Relaxed point defects in LaSrInS4 (P21)

Each is one defect in a periodic cell, named by the atoms that it adds and removes. Nearby atoms may have rearranged, and its site needn't be the most stable one. Unless it was free, the lattice is the bulk crystal's, which may come from another functional.

One S vacancy (In8La8S31Sr8, charge +2), loosely relaxed in r2SCAN+rVV10:
55
Lattice="-4.4288 6.9207 -7.7374 -4.4288 -6.9207 -7.7374 -13.8361 0 -0.1489" pbc="T T T"
S -16.375 -0.23 -13.564
S -9.644 -0.319 -13.426
In -14.809 1.605 -13.144
S -20.023 -0.796 -12.71
In -8.004 1.263 -12.636
S -13.114 -1.096 -12.473
La -11.555 1.506 -12.078
La -18.157 1.501 -11.998
La -15.665 -1.978 -11.293
La -8.884 -2.036 -11.218
S -14.135 2.363 -10.894
S -6.925 2.451 -10.868
In -19.305 -1.805 -10.436
In -12.365 -1.923 -10.269
S -17.715 -3.587 -9.894
S -10.715 3.205 -9.88
S -17.638 3.305 -9.857
S -10.753 -3.717 -9.809
S -10.658 -0.157 -9.762
S -17.517 -0.095 -9.826
S -7.348 -1.221 -8.905
S -14.229 -1.486 -8.79
S -7.279 5.546 -8.767
S -14.187 5.585 -8.831
Sr -12.716 -5.581 -8.342
Sr -12.947 1.33 -8.306
Sr -5.993 -5.514 -8.224
Sr -6.009 1.464 -8.188
Sr -16.808 -1.773 -7.45
Sr -16.657 4.728 -7.407
Sr -9.794 -2.005 -7.343
Sr -9.762 4.783 -7.34
S -15.434 1.999 -6.879
S -8.48 -4.748 -6.803
S -8.518 2.044 -6.804
S -4.802 -3.761 -5.898
S -12.198 -3.616 -5.921
S -12.105 3.322 -5.879
S -11.974 -0.239 -5.819
S -5.174 3.268 -5.816
S -5.092 -0.26 -5.741
In -10.391 1.559 -5.341
In -3.459 1.524 -5.242
S -15.557 -1.05 -4.811
S -8.644 -1.109 -4.743
La -13.921 1.537 -4.418
La -7.059 1.488 -4.36
La -11.231 -1.898 -3.55
La -4.289 -1.949 -3.486
S -9.639 2.34 -3.119
S -2.655 2.486 -3.104
In -14.763 -1.772 -2.586
In -7.881 -1.902 -2.533
S -6.136 -0.16 -2.032
S -13.04 -0.059 -2.039

One Sr vacancy (In8La8S32Sr7, charge -2), relaxed in r2SCAN+rVV10:
55
Lattice="-4.4288 6.9207 -7.7374 -4.4288 -6.9207 -7.7374 -13.8361 0 -0.1489" pbc="T T T"
S -16.365 -0.279 -13.546
S -9.456 -0.178 -13.425
In -7.931 1.772 -13.166
In -14.823 1.541 -13.075
S -13.086 -1.088 -12.468
S -19.928 -1.249 -12.375
La -18.429 1.404 -12.19
La -11.446 1.507 -12.073
La -8.684 -1.928 -11.193
La -15.701 -1.963 -11.105
S -14.05 2.378 -10.889
S -7.133 2.413 -10.927
In -12.311 -1.817 -10.24
In -19.165 -1.882 -10.105
S -17.518 -0.035 -9.87
S -17.702 3.287 -9.921
S -17.657 -3.746 -9.848
S -10.721 -3.642 -9.807
S -10.714 3.261 -9.845
S -10.559 -0.095 -9.733
S -14.155 5.529 -8.898
S -14.165 -1.396 -8.776
S -7.319 5.552 -8.8
S -7.308 -1.317 -8.683
Sr -12.872 -5.528 -8.307
Sr -12.958 1.358 -8.279
Sr -6.011 -5.528 -8.225
Sr -5.948 1.475 -8.241
Sr -9.821 -2.09 -7.335
Sr -9.792 4.856 -7.336
Sr -16.611 5.118 -7.337
S -15.432 -5.614 -6.961
S -8.527 -4.843 -6.792
S -8.468 2.14 -6.796
S -15.373 2.256 -6.84
S -12.133 -3.635 -5.883
S -5.325 -3.568 -5.833
S -11.958 -0.221 -5.813
S -5.146 -0.142 -5.762
S -12.05 3.324 -5.848
S -5.102 3.383 -5.804
In -10.344 1.563 -5.351
In -3.419 1.529 -5.339
S -15.568 -1.025 -4.877
S -8.683 -1.07 -4.791
La -13.96 1.573 -4.403
La -6.974 1.609 -4.351
La -4.294 -1.883 -3.626
La -11.281 -1.957 -3.544
S -2.762 2.303 -3.069
S -9.595 2.351 -3.142
In -14.832 -1.809 -2.671
In -7.864 -1.876 -2.622
S -13.08 -0.115 -2.102
S -6.173 -0.112 -2.06

One Sr vacancy (In8La8S32Sr7, charge -1, atomic moments summing to 0.7 μB), loosely relaxed in r2SCAN+rVV10:
55
Lattice="-4.4288 6.9207 -7.7374 -4.4288 -6.9207 -7.7374 -13.8361 0 -0.1489" pbc="T T T"
S -16.377 -0.278 -13.522
S -9.469 -0.179 -13.437
In -14.818 1.538 -13.07
In -7.95 1.762 -13.135
S -19.896 -1.264 -12.47
S -13.094 -1.07 -12.464
La -18.336 1.42 -12.111
La -11.462 1.525 -12.073
La -8.741 -1.919 -11.207
La -15.669 -1.986 -11.096
S -14.059 2.375 -10.883
S -7.088 2.422 -10.946
In -12.313 -1.807 -10.237
In -19.173 -1.838 -10.108
S -17.694 -3.732 -9.854
S -17.692 3.316 -9.901
S -10.691 3.273 -9.865
S -10.719 -3.631 -9.813
S -17.497 -0.033 -9.826
S -10.577 -0.077 -9.735
S -14.144 5.499 -8.878
S -14.162 -1.436 -8.752
S -7.309 5.557 -8.813
S -7.328 -1.262 -8.739
Sr -12.833 -5.552 -8.29
Sr -12.968 1.343 -8.285
Sr -6.044 -5.53 -8.24
Sr -5.981 1.506 -8.22
Sr -16.667 5.02 -7.394
Sr -9.82 -2.072 -7.334
Sr -9.782 4.853 -7.329
S -15.436 -5.849 -6.861
S -15.382 2.239 -6.858
S -8.54 -4.824 -6.797
S -8.482 2.147 -6.783
S -12.157 -3.64 -5.873
S -5.293 -3.564 -5.879
S -11.953 -0.223 -5.821
S -5.161 -0.135 -5.763
S -12.049 3.332 -5.831
S -5.115 3.384 -5.819
In -3.418 1.519 -5.35
In -10.349 1.563 -5.337
S -15.573 -0.994 -4.889
S -8.662 -1.06 -4.79
La -13.946 1.572 -4.428
La -6.994 1.61 -4.341
La -11.243 -1.947 -3.552
La -4.299 -1.875 -3.62
S -9.617 2.325 -3.105
S -2.747 2.377 -3.107
In -14.825 -1.788 -2.694
In -7.852 -1.865 -2.614
S -13.064 -0.095 -2.115
S -6.166 -0.101 -2.044

One La vacancy (In8La7S32Sr8, charge -3), loosely relaxed in r2SCAN+rVV10:
55
Lattice="-4.4288 6.9207 -7.7374 -4.4288 -6.9207 -7.7374 -13.8361 0 -0.1489" pbc="T T T"
S -16.467 -0.231 -13.572
S -9.427 -0.177 -13.358
In -14.85 1.55 -13.177
In -7.97 1.766 -12.938
S -19.969 -1.16 -12.575
S -13.108 -1.06 -12.527
La -18.406 1.506 -12.144
La -11.471 1.638 -12.078
La -15.679 -1.911 -11.32
La -8.725 -1.92 -11.195
S -14.163 2.304 -10.949
S -7.052 2.36 -10.76
In -19.237 -1.898 -10.345
In -12.331 -1.877 -10.329
S -17.702 3.3 -9.991
S -17.6 -3.658 -9.878
S -10.71 -3.639 -9.809
S -17.518 -0.126 -9.825
S -10.622 -0.121 -9.779
S -10.955 3.161 -9.701
S -14.223 -1.403 -8.86
S -14.332 5.558 -8.861
S -7.271 -1.325 -8.753
Sr -13.015 -5.508 -8.288
Sr -12.982 1.394 -8.332
S -6.831 5.333 -8.3
Sr -5.941 -5.661 -8.202
Sr -5.877 1.515 -8.178
Sr -9.594 4.804 -7.563
Sr -16.916 4.892 -7.462
Sr -16.84 -2.051 -7.308
Sr -9.766 -2.059 -7.331
S -15.468 -4.8 -6.828
S -8.516 -4.831 -6.831
S -15.4 2.193 -6.835
S -8.362 2.077 -6.745
S -5.314 -3.655 -5.995
S -12.12 -3.583 -5.939
S -11.868 -0.187 -5.886
S -12.012 3.339 -5.878
S -5.056 -0.212 -5.843
S -5.063 3.277 -5.645
In -10.281 1.593 -5.376
In -3.35 1.386 -5.206
S -15.386 -0.94 -4.988
S -8.647 -1.109 -4.694
La -13.867 1.54 -4.408
La -6.887 1.413 -4.279
La -11.313 -1.927 -3.565
S -9.554 2.411 -3.167
S -2.627 2.338 -3.019
In -15.135 -1.963 -2.795
In -7.864 -1.812 -2.443
S -13.151 -0.166 -2.195
S -6.3 -0.042 -1.807

One La vacancy (In8La7S32Sr8, charge -2, atomic moments summing to 0.7 μB), loosely relaxed in r2SCAN+rVV10:
55
Lattice="-4.4288 6.9207 -7.7374 -4.4288 -6.9207 -7.7374 -13.8361 0 -0.1489" pbc="T T T"
S -16.442 -0.233 -13.586
S -9.44 -0.115 -13.376
In -14.837 1.556 -13.175
In -7.945 1.804 -12.91
S -19.991 -1.126 -12.562
S -13.099 -1.063 -12.536
La -18.358 1.517 -12.165
La -11.512 1.632 -12.025
La -15.674 -1.907 -11.327
La -8.726 -1.934 -11.181
S -14.166 2.292 -10.926
S -7.021 2.397 -10.764
In -19.228 -1.89 -10.347
In -12.328 -1.876 -10.337
S -17.701 3.297 -9.993
S -17.605 -3.659 -9.871
S -10.717 -3.645 -9.818
S -17.525 -0.118 -9.83
S -10.61 -0.128 -9.775
S -10.925 3.153 -9.702
S -14.205 -1.395 -8.864
S -14.315 5.546 -8.87
S -7.276 -1.326 -8.77
Sr -13.017 -5.524 -8.283
Sr -12.982 1.399 -8.303
S -6.851 5.346 -8.298
Sr -5.957 -5.659 -8.212
Sr -5.917 1.502 -8.207
Sr -9.612 4.806 -7.564
Sr -16.869 4.889 -7.477
Sr -16.74 -2.045 -7.359
Sr -9.765 -2.054 -7.328
S -15.476 -4.794 -6.829
S -8.484 -4.821 -6.812
S -15.432 2.145 -6.838
S -8.384 2.066 -6.744
S -12.097 -3.58 -5.956
S -5.285 -3.553 -5.94
S -11.888 -0.195 -5.875
S -12.021 3.351 -5.893
S -5.1 -0.233 -5.842
S -5.058 3.208 -5.713
In -10.312 1.6 -5.386
In -3.307 1.296 -5.15
S -15.432 -0.904 -4.96
S -8.639 -1.124 -4.697
La -13.847 1.558 -4.406
La -6.962 1.403 -4.245
La -11.309 -1.933 -3.566
S -9.579 2.4 -3.168
S -2.651 2.352 -3.016
In -15.155 -1.99 -2.793
In -7.851 -1.836 -2.452
S -13.173 -0.174 -2.207
S -6.295 -0.044 -1.829

One In vacancy (In7La8S32Sr8, charge -3), loosely relaxed in r2SCAN+rVV10:
55
Lattice="-4.4288 6.9207 -7.7374 -4.4288 -6.9207 -7.7374 -13.8361 0 -0.1489" pbc="T T T"
S -16.372 -0.224 -13.59
S -9.468 -0.164 -13.378
In -14.789 1.565 -13.061
S -19.928 -1.253 -12.493
S -13.163 -1.071 -12.432
La -18.652 1.464 -12.273
La -11.254 1.548 -12.125
La -15.752 -1.886 -11.279
La -8.761 -1.799 -11.278
S -13.997 2.435 -10.899
S -7.043 2.586 -10.782
In -12.366 -1.872 -10.251
In -19.273 -1.957 -10.235
S -17.587 -0.132 -9.882
S -17.617 -3.723 -9.844
S -10.726 -3.645 -9.843
S -17.56 3.241 -9.824
S -10.742 3.26 -9.752
S -10.66 -0.122 -9.683
S -14.206 5.535 -8.893
S -14.266 -1.371 -8.811
S -7.335 -1.248 -8.759
S -7.318 5.691 -8.792
Sr -12.946 -5.546 -8.296
Sr -12.941 1.418 -8.304
Sr -5.923 1.468 -8.257
Sr -5.832 -5.551 -8.073
Sr -9.754 4.924 -7.351
Sr -16.729 5.182 -7.376
Sr -9.762 -2.143 -7.349
Sr -16.545 -2.613 -7.239
S -15.45 -5.244 -6.955
S -8.497 -4.878 -6.809
S -15.358 2.219 -6.827
S -8.446 2.164 -6.79
S -12.096 -3.61 -5.887
S -12.049 3.329 -5.861
S -5.253 -3.529 -5.758
S -11.955 -0.2 -5.844
S -5.008 -0.169 -5.753
S -5.112 3.363 -5.798
In -10.325 1.566 -5.365
In -3.399 1.603 -5.27
S -15.542 -1.084 -4.855
S -8.705 -1.032 -4.786
La -13.941 1.527 -4.402
La -6.959 1.558 -4.36
La -11.322 -1.968 -3.552
La -4.349 -2.013 -3.548
S -9.589 2.398 -3.164
S -2.658 2.358 -3.019
In -14.942 -2.099 -2.626
In -7.918 -1.911 -2.617
S -13.192 -0.199 -2.175
S -6.221 -0.132 -2.077

One In vacancy (In7La8S32Sr8, charge -2, atomic moments summing to 0.7 μB), loosely relaxed in r2SCAN+rVV10:
55
Lattice="-4.4288 6.9207 -7.7374 -4.4288 -6.9207 -7.7374 -13.8361 0 -0.1489" pbc="T T T"
S -16.366 -0.218 -13.589
S -9.461 -0.072 -13.429
In -14.826 1.603 -13.086
S -19.949 -1.235 -12.467
S -13.114 -1.065 -12.448
La -18.643 1.475 -12.252
La -11.387 1.514 -12.071
La -15.735 -1.875 -11.282
La -8.729 -1.819 -11.233
S -14.037 2.409 -10.895
S -7.048 2.604 -10.785
In -12.35 -1.892 -10.259
In -19.235 -1.924 -10.229
S -17.558 -0.104 -9.89
S -17.611 -3.71 -9.848
S -10.709 -3.653 -9.831
S -17.563 3.257 -9.823
S -10.752 3.251 -9.785
S -10.65 -0.124 -9.692
S -14.197 5.53 -8.895
S -14.246 -1.37 -8.82
S -7.321 5.659 -8.785
S -7.32 -1.316 -8.727
Sr -12.928 -5.557 -8.305
Sr -12.959 1.42 -8.29
Sr -5.947 1.468 -8.272
Sr -5.915 -5.546 -8.168
Sr -16.687 5.176 -7.376
Sr -9.811 -2.097 -7.333
Sr -9.781 4.899 -7.337
Sr -16.432 -2.663 -7.232
S -15.418 -5.31 -6.954
S -8.486 -4.81 -6.77
S -15.381 2.224 -6.827
S -8.459 2.154 -6.789
S -12.137 -3.588 -5.89
S -12.076 3.343 -5.857
S -5.119 -3.742 -5.773
S -11.968 -0.186 -5.832
S -5.062 -0.215 -5.774
S -5.118 3.4 -5.801
In -10.344 1.587 -5.362
In -3.423 1.559 -5.298
S -15.574 -1.044 -4.857
S -8.687 -1.039 -4.786
La -13.954 1.551 -4.395
La -6.976 1.555 -4.354
La -11.316 -1.955 -3.548
La -4.311 -2.016 -3.511
S -9.586 2.411 -3.163
S -2.708 2.362 -3.051
In -14.905 -2.049 -2.626
In -7.906 -1.892 -2.608
S -13.181 -0.174 -2.172
S -6.188 -0.138 -2.07

One interstitial S atom (In8La8S33Sr8, charge -2), relaxed in r2SCAN+rVV10:
57
Lattice="-4.4288 6.9207 -7.7374 -4.4288 -6.9207 -7.7374 -13.8361 0 -0.1489" pbc="T T T"
S -16.456 -0.231 -13.554
S -9.532 -0.097 -13.549
In -14.73 1.438 -13.097
In -7.813 1.697 -12.964
S -13.122 -1.076 -12.585
S -20.191 -0.343 -12.528
La -18.382 1.824 -12.155
La -11.371 1.627 -12.111
La -8.727 -1.885 -11.414
La -15.721 -2.067 -11.347
S -13.998 2.348 -10.905
In -19.219 -1.992 -10.682
S -7.155 2.517 -10.643
In -12.271 -1.916 -10.438
In -19.212 4.82 -10.064
S -17.565 -0.227 -10.025
S -17.673 -3.788 -9.942
S -10.637 -3.669 -9.939
S -10.58 -0.136 -9.855
S -10.658 3.263 -9.832
S -17.466 3.143 -9.661
S -14.135 -1.483 -8.978
S -7.24 -1.682 -8.942
S -14.179 5.504 -8.844
S -7.214 5.44 -8.482
Sr -12.929 -5.522 -8.293
Sr -5.974 -5.483 -8.263
Sr -6.007 1.14 -8.293
Sr -12.883 1.303 -8.333
Sr -9.728 -2.103 -7.41
Sr -16.641 -1.92 -7.419
Sr -9.823 4.745 -7.358
Sr -16.634 5.151 -7.335
S -15.495 0.928 -7.058
S -15.401 -4.675 -6.961
S -8.446 -4.801 -6.797
S -8.45 1.981 -6.825
S -12.095 3.2 -5.954
S -11.933 -3.632 -5.928
S -11.89 -0.327 -5.867
S -5.216 3.327 -5.901
S -5.078 -0.248 -5.796
S -5.096 -3.488 -5.716
In -10.356 1.505 -5.389
In -3.441 1.668 -5.405
S -15.58 3.618 -4.991
S -15.139 -1.736 -4.739
S -8.651 -1.152 -4.747
La -14.109 1.152 -4.476
La -6.946 1.457 -4.377
La -11.252 -1.992 -3.537
La -4.096 -1.737 -3.396
S -9.552 2.329 -3.211
S -2.981 1.008 -3.061
In -7.847 -1.898 -2.547
S -13.092 -0.212 -2.061
S -6.214 -0.123 -1.948

One interstitial S atom (In8La8S33Sr8, charge -1, atomic moments summing to 0.7 μB), relaxed in r2SCAN+rVV10:
57
Lattice="-4.4288 6.9207 -7.7374 -4.4288 -6.9207 -7.7374 -13.8361 0 -0.1489" pbc="T T T"
S -16.436 -0.242 -13.555
S -9.493 -0.125 -13.55
In -14.716 1.437 -13.106
In -7.82 1.674 -13.036
S -13.109 -1.082 -12.579
S -20.106 -0.525 -12.589
La -18.338 1.75 -12.164
La -11.371 1.623 -12.115
La -8.756 -1.886 -11.371
La -15.714 -2.052 -11.336
S -13.988 2.342 -10.913
S -7.14 2.373 -10.739
In -19.212 -1.959 -10.505
In -12.281 -1.904 -10.416
In -19.181 4.861 -10.125
S -17.541 -0.202 -9.965
S -17.675 -3.781 -9.91
S -10.656 -3.672 -9.93
S -10.629 3.269 -9.856
S -10.592 -0.126 -9.844
S -17.492 3.142 -9.697
S -14.141 -1.465 -8.955
S -7.283 -1.588 -8.897
S -14.165 5.467 -8.83
S -7.224 5.397 -8.568
Sr -12.906 -5.551 -8.303
Sr -6.02 1.215 -8.274
Sr -12.866 1.331 -8.336
Sr -5.956 -5.489 -8.248
Sr -9.755 -2.106 -7.391
Sr -16.61 -1.91 -7.41
Sr -9.833 4.751 -7.359
Sr -16.674 5.062 -7.381
S -15.482 1.05 -7.035
S -15.37 -4.73 -6.945
S -8.438 -4.812 -6.811
S -8.482 2.001 -6.823
S -11.944 -3.641 -5.916
S -11.905 -0.322 -5.857
S -12.131 3.213 -5.933
S -5.227 3.325 -5.899
S -5.089 -3.502 -5.764
S -5.095 -0.264 -5.805
In -10.379 1.52 -5.38
In -3.495 1.628 -5.424
S -15.68 3.714 -4.867
S -15.18 -1.696 -4.767
S -8.649 -1.139 -4.747
La -14.069 1.196 -4.475
La -6.983 1.467 -4.381
La -11.221 -1.998 -3.541
La -4.115 -1.75 -3.433
S -9.575 2.33 -3.197
S -2.933 1.099 -3.078
In -7.839 -1.901 -2.553
S -13.07 -0.199 -2.069
S -6.194 -0.124 -1.972

One interstitial Sr atom (In8La8S32Sr9, charge +2), loosely relaxed in r2SCAN+rVV10:
57
Lattice="-4.4288 6.9207 -7.7374 -4.4288 -6.9207 -7.7374 -13.8361 0 -0.1489" pbc="T T T"
S -16.389 -0.311 -13.518
S -9.375 -0.139 -13.46
In -14.607 1.271 -12.964
In -7.84 1.71 -13.031
S -20.012 -1.043 -12.587
S -13.044 -1.089 -12.46
La -18.321 1.426 -12.069
La -11.358 1.556 -12.02
La -15.718 -2.01 -11.284
La -8.779 -1.853 -11.155
S -13.945 2.39 -10.868
S -7.069 2.437 -10.819
In -19.293 -1.955 -10.439
In -12.34 -1.74 -10.19
S -17.621 3.203 -9.857
S -17.669 -3.698 -9.843
S -17.589 -0.158 -9.842
S -10.662 3.283 -9.764
S -10.824 -3.585 -9.68
S -10.571 -0.064 -9.666
S -14.363 -0.964 -9.007
S -7.212 -1.353 -8.727
S -14.113 5.38 -8.71
S -7.255 5.52 -8.721
Sr -12.882 -5.731 -8.25
Sr -12.842 1.65 -8.26
Sr -6.006 -5.593 -8.199
Sr -6.058 1.449 -8.185
Sr -17.264 -1.882 -7.489
Sr -16.728 4.836 -7.379
Sr -9.735 4.833 -7.294
Sr -9.568 -2.169 -7.232
S -15.323 -4.615 -6.851
S -15.413 2.067 -6.82
S -8.431 -4.922 -6.743
S -8.497 2.104 -6.712
Sr -13.833 -2.138 -6.564
S -11.937 -0.226 -5.755
S -12.07 3.281 -5.818
S -11.83 -3.775 -5.719
S -5.215 -3.526 -5.747
S -5.21 3.438 -5.739
S -5.103 -0.103 -5.649
In -10.329 1.57 -5.24
In -3.492 1.704 -5.242
S -15.673 -1.014 -4.76
S -8.649 -0.997 -4.653
La -13.967 1.554 -4.356
La -7.016 1.636 -4.25
La -11.151 -1.979 -3.419
La -4.354 -1.885 -3.404
S -9.633 2.385 -3.024
S -2.713 2.443 -3.022
In -14.803 -1.939 -2.573
In -7.815 -1.84 -2.505
S -13.082 -0.168 -2.083
S -6.132 -0.07 -1.95

One interstitial La atom (In8La9S32Sr8, charge +3), loosely relaxed in r2SCAN+rVV10:
57
Lattice="-4.4288 6.9207 -7.7374 -4.4288 -6.9207 -7.7374 -13.8361 0 -0.1489" pbc="T T T"
S -16.404 -0.309 -13.516
S -9.358 -0.129 -13.467
In -14.604 1.243 -12.979
In -7.852 1.732 -13.015
S -20.006 -1.022 -12.603
S -13.049 -1.09 -12.459
La -18.321 1.408 -12.04
La -11.369 1.543 -12.019
La -15.709 -2.017 -11.284
La -8.763 -1.842 -11.151
S -13.983 2.38 -10.889
S -7.06 2.445 -10.812
In -19.266 -1.954 -10.474
In -12.3 -1.748 -10.216
S -17.657 -3.702 -9.848
S -17.553 -0.164 -9.85
S -17.614 3.188 -9.842
S -10.669 3.284 -9.782
S -10.806 -3.586 -9.659
S -10.56 -0.057 -9.664
S -14.323 -0.971 -8.982
S -7.157 -1.371 -8.724
S -14.103 5.326 -8.698
S -7.267 5.549 -8.735
Sr -12.909 -5.78 -8.258
Sr -12.848 1.717 -8.273
Sr -6.011 -5.579 -8.201
Sr -6.065 1.439 -8.175
Sr -17.38 -1.879 -7.5
Sr -16.731 4.829 -7.377
Sr -9.736 4.82 -7.293
Sr -9.517 -2.155 -7.241
S -15.319 -4.514 -6.834
S -15.418 2.028 -6.828
S -8.445 -4.92 -6.749
S -8.507 2.089 -6.708
La -13.814 -2.112 -6.569
S -11.974 -0.219 -5.775
S -12.065 3.274 -5.798
S -11.862 -3.764 -5.739
S -5.247 -3.529 -5.729
S -5.22 3.456 -5.741
S -5.111 -0.091 -5.62
In -3.506 1.729 -5.251
In -10.32 1.569 -5.214
S -15.636 -1.065 -4.786
S -8.695 -0.961 -4.647
La -13.984 1.573 -4.349
La -7.012 1.656 -4.235
La -11.152 -1.983 -3.395
La -4.363 -1.885 -3.4
S -9.63 2.401 -3.001
S -2.71 2.449 -3.032
In -14.802 -1.962 -2.537
In -7.818 -1.835 -2.524
S -13.085 -0.173 -2.097
S -6.142 -0.073 -1.948

One interstitial In atom (In9La8S32Sr8, charge +3), loosely relaxed in r2SCAN+rVV10:
57
Lattice="-4.4288 6.9207 -7.7374 -4.4288 -6.9207 -7.7374 -13.8361 0 -0.1489" pbc="T T T"
S -16.436 -0.32 -13.529
S -9.386 -0.138 -13.49
In -7.859 1.715 -13.049
In -14.623 1.169 -12.944
S -20.02 -1.034 -12.604
S -13.146 -1.105 -12.36
La -18.335 1.405 -12.07
La -11.394 1.535 -12.032
La -15.745 -2.095 -11.274
La -8.783 -1.888 -11.195
S -14.067 2.356 -10.882
S -7.091 2.416 -10.828
In -19.286 -1.974 -10.467
In -12.326 -1.867 -10.157
S -17.695 -3.745 -9.869
S -17.543 -0.2 -9.869
S -17.619 3.159 -9.864
S -10.724 3.255 -9.801
S -10.757 -3.664 -9.728
S -10.624 -0.112 -9.69
S -7.22 -1.399 -8.767
S -14.176 5.443 -8.758
S -7.298 5.561 -8.842
S -14.278 -1.296 -8.672
Sr -12.851 -5.703 -8.288
Sr -12.867 1.563 -8.266
Sr -6.061 -5.569 -8.232
Sr -6.072 1.381 -8.198
Sr -17.228 -1.931 -7.511
Sr -16.738 4.827 -7.405
Sr -9.623 -2.132 -7.284
Sr -9.722 4.785 -7.306
S -15.319 -4.564 -6.886
S -15.417 2.068 -6.87
S -8.521 -4.932 -6.741
S -8.524 2.047 -6.748
In -13.93 -2.358 -6.459
S -11.99 -3.699 -5.837
S -5.26 -3.553 -5.786
S -12.019 -0.292 -5.828
S -12.06 3.251 -5.819
S -5.253 3.424 -5.796
S -5.062 -0.146 -5.67
In -10.348 1.475 -5.271
In -3.512 1.722 -5.323
S -15.511 -1.189 -4.926
S -8.69 -1.021 -4.685
La -13.973 1.522 -4.414
La -7.012 1.581 -4.297
La -11.212 -1.952 -3.456
La -4.396 -1.951 -3.457
S -9.627 2.362 -3.071
S -2.718 2.385 -3.092
In -14.807 -2.007 -2.578
In -7.87 -1.846 -2.512
S -13.137 -0.189 -2.118
S -6.141 -0.124 -1.99

One interstitial In atom (In9La8S32Sr8, charge +1), loosely relaxed in r2SCAN+rVV10:
57
Lattice="-4.4288 6.9207 -7.7374 -4.4288 -6.9207 -7.7374 -13.8361 0 -0.1489" pbc="T T T"
S -16.398 -0.234 -13.635
S -9.421 -0.261 -13.533
In -14.777 1.552 -13.326
In -7.831 1.529 -12.936
S -13.066 -1.102 -12.582
S -19.981 -0.973 -12.595
La -11.414 1.405 -12.16
La -18.326 1.565 -12.2
La -15.657 -1.877 -11.34
La -8.712 -1.902 -11.238
S -14.026 2.304 -11.081
S -7.097 2.46 -10.784
In -12.346 -1.993 -10.375
In -19.195 -1.86 -10.398
S -17.49 -3.602 -9.909
S -17.489 -0.08 -9.894
S -10.729 3.077 -9.882
S -17.711 3.283 -9.919
S -10.676 -3.745 -9.832
S -10.641 -0.208 -9.846
S -14.17 -1.383 -8.897
S -14.357 5.365 -8.908
S -7.244 -1.33 -8.795
S -7.338 5.728 -8.742
Sr -12.979 1.344 -8.36
Sr -13.127 -5.68 -8.347
Sr -5.548 -5.382 -8.165
Sr -5.931 1.372 -8.223
Sr -16.655 -1.992 -7.432
Sr -9.777 -1.993 -7.411
Sr -16.709 4.71 -7.387
Sr -9.807 4.688 -7.38
S -8.451 -4.907 -7.132
S -15.452 -4.754 -6.86
S -15.426 1.996 -6.829
S -8.423 2.024 -6.81
S -12.062 -3.601 -6.013
S -11.936 -0.216 -5.906
S -12.047 3.322 -5.925
S -5.156 -3.639 -5.776
S -5.057 -0.307 -5.84
S -5.089 3.235 -5.697
In -10.325 1.56 -5.393
In -3.414 1.427 -5.133
S -8.673 -1.174 -4.766
S -15.643 -0.972 -4.778
La -13.807 1.557 -4.464
La -6.964 1.403 -4.354
La -11.323 -1.956 -3.653
La -4.441 -1.961 -3.518
S -9.548 2.397 -3.203
S -2.36 2.664 -3.087
In -8.104 -2.255 -2.611
In -14.88 -1.829 -2.606
S -13.071 -0.126 -2.151
S -6.545 -0.421 -1.899
In -4.312 1.102 -1.943

One interstitial In atom (In9La8S32Sr8, charge +2, atomic moments summing to 0.6 μB), loosely relaxed in r2SCAN+rVV10:
57
Lattice="-4.4288 6.9207 -7.7374 -4.4288 -6.9207 -7.7374 -13.8361 0 -0.1489" pbc="T T T"
S -16.425 -0.352 -13.535
S -9.403 -0.161 -13.486
In -7.841 1.676 -13.051
In -14.644 1.229 -12.963
S -20.032 -1.037 -12.603
S -13.121 -1.094 -12.406
La -18.326 1.415 -12.093
La -11.389 1.526 -12.031
La -15.746 -2.06 -11.278
La -8.796 -1.892 -11.195
S -14.005 2.364 -10.865
S -7.091 2.421 -10.832
In -19.302 -1.976 -10.456
In -12.353 -1.871 -10.192
S -17.696 -3.74 -9.866
S -17.576 -0.197 -9.861
S -17.638 3.166 -9.869
S -10.707 3.25 -9.783
S -10.764 -3.66 -9.74
S -10.629 -0.128 -9.689
S -7.247 -1.389 -8.767
S -14.322 -1.214 -8.805
S -14.186 5.466 -8.77
S -7.304 5.54 -8.801
Sr -12.859 -5.678 -8.266
Sr -12.855 1.536 -8.261
Sr -6.044 -5.587 -8.225
Sr -6.076 1.386 -8.208
Sr -17.166 -1.948 -7.502
Sr -16.736 4.82 -7.41
Sr -9.644 -2.161 -7.285
Sr -9.745 4.79 -7.305
S -15.316 -4.555 -6.855
S -15.418 2.064 -6.863
S -8.472 -4.927 -6.735
S -8.519 2.06 -6.736
In -13.878 -2.242 -6.466
S -11.92 -3.782 -5.811
S -5.228 -3.567 -5.784
S -12.032 -0.321 -5.822
S -12.06 3.236 -5.819
S -5.226 3.4 -5.792
S -5.083 -0.158 -5.698
In -3.499 1.677 -5.298
In -10.344 1.465 -5.249
S -15.611 -1.108 -4.857
S -8.696 -1.033 -4.69
La -13.967 1.515 -4.402
La -7.007 1.572 -4.302
La -11.223 -1.985 -3.466
La -4.4 -1.937 -3.459
S -9.599 2.397 -3.063
S -2.714 2.403 -3.079
In -14.834 -1.995 -2.593
In -7.884 -1.881 -2.516
S -13.136 -0.197 -2.117
S -6.17 -0.128 -1.992
